Relaxed point defects in DyLa3Ni4 (P3m1)

Each is one defect in a periodic cell, named by the atoms that it adds and removes. Nearby atoms may have rearranged, and its site needn't be the most stable one. Unless it was free, the lattice is the bulk crystal's, which may come from another functional.

One interstitial H atom (Dy4HLa12Ni16, net moment 0.1 μB), relaxed in r2SCAN with the lattice free:
33
Lattice="4.0414 6.9999 0 0 0 14.2327 0 -13.9998 -14.2327" pbc="T T T"
La 0.001 -11.676 -8.926
La 2.023 -8.177 -8.894
La 0.001 -9.333 -5.277
La 2.013 -5.848 -5.277
Ni 0.001 -11.676 -3.552
Ni 2.003 -8.166 -3.383
Ni 0.001 -7.01 -3.4
Ni 0.001 -4.698 -3.383
Ni 2.021 -3.509 -3.434
Ni 2.04 -1.166 -3.383
La 0.001 -9.41 -1.478
La 2.079 -5.81 -1.478
La 0.001 -2.343 -1.504
La 1.964 1.19 -1.478
H 0.001 -11.676 -0.515
Dy 0.001 -11.676 1.71
Dy 2.023 -8.177 1.771
Dy 0.001 -4.676 1.771
Dy 2.021 -1.177 1.771
Ni 0.001 -9.35 3.384
Ni 0.001 -7.01 3.448
Ni 2.028 -5.84 3.384
Ni 2.027 -3.513 3.421
Ni 0.001 -2.343 3.42
Ni 0.001 -0.004 3.421
Ni 2.016 1.16 3.384
Ni 2.017 3.487 3.421
La 0.001 -4.675 5.339
La 2.021 -1.177 5.339
La 0.001 -2.343 8.97
La 2.031 1.152 8.955
Ni 0.001 -0.011 10.799
Ni 2.023 3.491 10.799
